Relaxed surfaces of GaZn3Ir2Li2 (Pn-3m)

Miller indices refer to the conventional cell with roughly a = 6.0 Å. A slab's termination, or an adsorbate's site, needn't be the most stable one. Unless it was free, the lattice is the bulk crystal's, which may come from another functional.

A (111) slab (6 Ga, 12 Ir, 12 Li and 18 Zn atoms), relaxed in r2SCAN with the first 20 atoms held:
48
Lattice="8.4707 0 0 4.2353 7.3358 0 0 0 24.6944" pbc="T T F"
Li 0 0 10.618
Li 4.235 0 10.618
Li 2.118 3.668 10.618
Li 6.353 3.668 10.618
Zn 2.118 1.223 11.483
Zn 6.353 1.223 11.483
Zn 4.235 4.891 11.483
Ga 8.471 4.891 11.483
Ir 4.235 2.445 12.347
Ir 8.471 2.445 12.347
Ir 6.353 6.113 12.347
Ir 10.588 6.113 12.347
Ga 0 0 13.212
Zn 4.235 0 13.212
Zn 2.118 3.668 13.212
Zn 6.353 3.668 13.212
Li 2.118 1.223 14.076
Li 6.353 1.223 14.076
Li 4.235 4.891 14.076
Li 8.471 4.891 14.076
Li 6.337 6.096 7.2
Li 10.605 6.096 7.2
Zn 4.235 0.061 8.102
Ga 8.471 0.135 8.102
Zn 6.402 3.605 8.129
Zn 10.539 3.605 8.129
Ir 4.235 4.943 8.838
Ir 2.125 1.178 8.935
Ir 6.346 1.178 8.935
Ir 8.471 4.953 8.934
Ga 4.235 2.496 9.533
Zn 8.471 2.474 9.631
Zn 6.328 6.091 9.795
Zn 10.614 6.091 9.795
Ga 4.235 2.47 14.893
Zn 8.471 2.489 14.905
Zn 6.359 6.056 15.078
Zn 10.582 6.056 15.078
Ir 8.471 0.035 15.682
Ir 4.235 0.041 15.759
Ir 2.126 3.594 15.847
Ir 6.345 3.594 15.847
Zn 2.103 1.104 16.584
Zn 6.368 1.104 16.584
Zn 4.235 4.976 16.558
Ga 8.471 4.982 16.588
Li 4.235 2.458 17.536
Li 8.471 2.489 17.502

A (111) slab (6 Ga, 12 Ir, 12 Li and 18 Zn atoms), relaxed in r2SCAN with the first 16 atoms held:
48
Lattice="8.4707 0 0 4.2353 7.3358 0 0 0 23.8299" pbc="T T F"
Ga 0 0 10.618
Zn 4.235 0 10.618
Zn 2.118 3.668 10.618
Zn 6.353 3.668 10.618
Ir 2.118 1.223 11.483
Ir 6.353 1.223 11.483
Ir 4.235 4.891 11.483
Ir 8.471 4.891 11.483
Ga 4.235 2.445 12.347
Zn 8.471 2.445 12.347
Zn 6.353 6.113 12.347
Zn 10.588 6.113 12.347
Li 0 0 13.212
Li 4.235 0 13.212
Li 2.118 3.668 13.212
Li 6.353 3.668 13.212
Ga 4.235 2.445 7.274
Zn 8.471 2.411 7.289
Zn 6.323 6.13 7.289
Zn 10.618 6.13 7.289
Ir 6.354 3.668 8.089
Ir 10.587 3.668 8.089
Ir 8.471 7.335 8.089
Ir 0 0 8.171
Ga 8.471 4.891 8.716
Zn 2.128 1.229 8.793
Zn 6.343 1.229 8.793
Zn 4.235 4.879 8.793
Li 4.235 2.445 9.82
Li 8.471 2.467 9.802
Li 6.372 6.102 9.802
Li 10.57 6.102 9.802
Ga 8.471 4.891 14.046
Zn 2.1 1.212 14.058
Zn 6.371 1.212 14.058
Zn 4.235 4.911 14.058
Ir 4.235 2.445 14.897
Ir 8.471 2.449 14.992
Ir 6.356 6.111 14.992
Ir 10.585 6.111 14.992
Ga 0 0 15.699
Zn 4.235 0.02 15.695
Zn 2.135 3.658 15.695
Zn 6.336 3.658 15.695
Li 2.127 1.228 16.667
Li 6.344 1.228 16.667
Li 4.235 4.88 16.667
Li 8.471 4.891 16.692

A (110) slab (6 Ga, 12 Ir, 12 Li and 18 Zn atoms), relaxed in r2SCAN with the first 16 atoms held:
48
Lattice="5.9897 0 0 0 8.4707 0 0 0 24.9084" pbc="T T F"
Zn 0 0 11.395
Ga 2.995 0 11.395
Li 1.497 2.118 11.395
Ir 4.492 2.118 11.395
Ga 0 4.235 11.395
Zn 2.995 4.235 11.395
Li 1.497 6.353 11.395
Ir 4.492 6.353 11.395
Ir 1.497 0 13.513
Li 4.492 0 13.513
Zn 0 2.118 13.513
Zn 2.995 2.118 13.513
Ir 1.497 4.235 13.513
Li 4.492 4.235 13.513
Zn 0 6.353 13.513
Zn 2.995 6.353 13.513
Li 1.497 2.118 6.985
Li 1.497 6.353 6.985
Zn 3.106 0 7.205
Ga 5.833 0 7.162
Ga 3.152 4.235 7.162
Zn 5.879 4.235 7.205
Ir 4.492 2.118 7.289
Ir 4.492 6.353 7.289
Ir 1.501 0 9.222
Ir 1.494 4.235 9.222
Zn 0.026 2.114 9.29
Zn 2.969 2.122 9.29
Zn 2.969 6.349 9.29
Zn 0.026 6.357 9.29
Li 4.492 0 9.354
Li 4.492 4.235 9.354
Zn 3.023 0 15.612
Ga 5.96 0 15.591
Li 1.497 2.118 15.551
Ga 3.025 4.235 15.591
Zn 5.961 4.235 15.612
Li 1.497 6.353 15.551
Ir 4.492 2.118 15.723
Ir 4.492 6.353 15.723
Ir 1.426 0 17.566
Ir 1.569 4.235 17.566
Zn 2.852 2.073 17.73
Zn 0.143 2.162 17.73
Zn 0.143 6.309 17.73
Zn 2.852 6.397 17.73
Li 4.525 0 17.92
Li 4.46 4.235 17.92

A (221) slab (12 Ga, 24 Ir, 24 Li and 36 Zn atoms), relaxed in r2SCAN with the first 40 atoms held:
96
Lattice="8.4707 0 0 4.2353 12.706 0 0 0 26.7985" pbc="T T F"
Zn 4.235 1.412 11.153
Ga 8.471 1.412 11.153
Zn 6.353 7.765 11.153
Zn 10.588 7.765 11.153
Ir 2.118 2.824 11.652
Ir 6.353 2.824 11.652
Li 4.235 9.177 11.652
Li 8.471 9.177 11.652
Ga 4.235 4.235 12.151
Zn 8.471 4.235 12.151
Zn 6.353 10.588 12.151
Zn 10.588 10.588 12.151
Li 2.118 5.647 12.651
Li 6.353 5.647 12.651
Ir 4.235 12 12.651
Ir 8.471 12 12.651
Zn 2.118 0.706 13.15
Zn 6.353 0.706 13.15
Zn 4.235 7.059 13.15
Ga 8.471 7.059 13.15
Li 4.235 2.118 13.649
Li 8.471 2.118 13.649
Ir 6.353 8.471 13.649
Ir 10.588 8.471 13.649
Zn 2.118 3.529 14.148
Zn 6.353 3.529 14.148
Ga 4.235 9.882 14.148
Zn 8.471 9.882 14.148
Ir 4.235 4.941 14.647
Ir 8.471 4.941 14.647
Li 6.353 11.294 14.647
Li 10.588 11.294 14.647
Zn 0 0 15.146
Ga 4.235 0 15.146
Zn 2.118 6.353 15.146
Zn 6.353 6.353 15.146
Ir 2.118 1.412 15.645
Ir 6.353 1.412 15.645
Li 4.235 7.765 15.645
Li 8.471 7.765 15.645
Zn 8.469 2.823 7.315
Ga 4.237 2.862 7.295
Ir 2.119 4.227 7.792
Ir 6.35 4.23 7.79
Ga 8.47 5.497 8.126
Zn 4.234 5.532 8.164
Zn 6.321 12.042 8.296
Zn 10.619 12.043 8.296
Li 6.354 7.116 8.493
Li 10.587 7.117 8.492
Ir 4.234 0.731 8.721
Ir 8.47 0.745 8.803
Zn 2.126 2.083 9.075
Zn 6.344 2.084 9.073
Ga 4.236 8.629 9.167
Zn 8.471 8.578 9.206
Li 4.236 3.515 9.745
Li 8.471 3.505 9.744
Ir 6.347 9.869 9.706
Ir 10.594 9.87 9.706
Ga 8.47 11.245 9.955
Zn 4.236 11.27 10.075
Zn 2.116 4.972 10.178
Zn 6.358 4.971 10.178
Ir 4.236 6.394 10.603
Ir 8.471 6.394 10.602
Li 2.143 0.004 10.709
Li 6.327 0.005 10.71
Zn 4.235 2.798 16.119
Ga 8.469 2.8 16.094
Zn 6.366 9.15 16.156
Zn 10.577 9.15 16.157
Li 2.121 4.264 16.551
Li 6.348 4.264 16.551
Ir 4.236 10.565 16.614
Ir 8.47 10.599 16.683
Zn 6.33 11.957 17.048
Zn 10.61 11.956 17.048
Ga 4.235 5.695 17.106
Zn 8.47 5.675 17.106
Ir 6.363 7.048 17.707
Ir 10.577 7.046 17.706
Li 4.235 0.603 17.832
Li 8.47 0.651 17.843
Zn 4.233 8.445 18.016
Ga 8.47 8.457 18.048
Zn 2.161 2.252 18.127
Zn 6.307 2.252 18.125
Ir 8.47 3.53 18.43
Ir 4.234 3.67 18.484
Li 6.329 9.886 18.662
Li 10.609 9.886 18.661
Zn 2.073 4.827 19.042
Zn 6.396 4.827 19.04
Li 8.468 6.368 19.627
Li 4.235 6.352 19.654

A (211) slab (10 Ga, 20 Ir, 20 Li and 30 Zn atoms), relaxed in r2SCAN with the first 24 atoms held:
80
Lattice="8.4707 0 0 0 10.3744 0 0 0 26.5464" pbc="T T F"
Ga 0 1.729 12.051
Zn 4.235 1.729 12.051
Li 0 4.323 12.051
Li 4.235 4.323 12.051
Ga 0 6.916 12.051
Zn 4.235 6.916 12.051
Ir 0 9.51 12.051
Ir 4.235 9.51 12.051
Zn 2.118 0 13.273
Zn 6.353 0 13.273
Ir 2.118 2.594 13.273
Ir 6.353 2.594 13.273
Zn 2.118 5.187 13.273
Zn 6.353 5.187 13.273
Li 2.118 7.781 13.273
Li 6.353 7.781 13.273
Li 0 0.865 14.496
Li 4.235 0.865 14.496
Zn 0 3.458 14.496
Ga 4.235 3.458 14.496
Ir 0 6.052 14.496
Ir 4.235 6.052 14.496
Zn 0 8.645 14.496
Ga 4.235 8.645 14.496
Li 0 0.722 7.127
Ga 0 8.465 7.218
Ga 0 3.569 7.277
Ir 0 5.98 7.316
Li 2.32 4.308 8.205
Li 6.151 4.308 8.205
Zn 2.025 6.933 8.398
Zn 6.446 6.933 8.398
Zn 2.178 1.651 8.452
Zn 6.293 1.651 8.452
Ir 1.998 9.473 8.452
Ir 6.473 9.473 8.452
Ga 4.235 0.081 9.03
Ir 0 2.533 9.529
Li 4.235 7.9 9.451
Ir 4.235 2.622 9.619
Zn 0 5.132 9.641
Ga 4.235 5.169 9.703
Li 0 7.763 9.701
Zn 0 10.36 9.661
Li 2.211 0.8 10.822
Li 6.26 0.8 10.822
Zn 2.084 3.441 10.801
Zn 6.386 3.441 10.801
Ir 2.129 6.051 10.82
Ir 6.342 6.051 10.82
Zn 2.142 8.641 10.841
Zn 6.328 8.641 10.841
Li 2.155 4.372 15.694
Li 6.315 4.372 15.694
Zn 2.136 6.933 15.685
Zn 6.335 6.933 15.685
Ir 2.133 9.52 15.736
Ir 6.338 9.52 15.736
Zn 2.057 1.752 15.752
Zn 6.413 1.752 15.752
Ir 4.235 2.566 16.848
Li 0 7.811 16.827
Zn 4.235 0.008 16.888
Ga 0 0.079 16.888
Ga 0 5.222 16.87
Ir 0 2.678 17.081
Li 4.235 7.678 17.086
Zn 4.235 5.15 17.254
Zn 2.252 3.552 18.088
Zn 6.218 3.552 18.088
Ir 1.966 6.071 18.056
Ir 6.505 6.071 18.056
Zn 2.05 8.603 18.172
Zn 6.421 8.603 18.172
Li 2.287 0.893 18.339
Li 6.184 0.893 18.339
Ir 0 9.647 19.145
Zn 0 1.697 19.342
Zn 0 7.144 19.29
Li 0 4.5 19.409
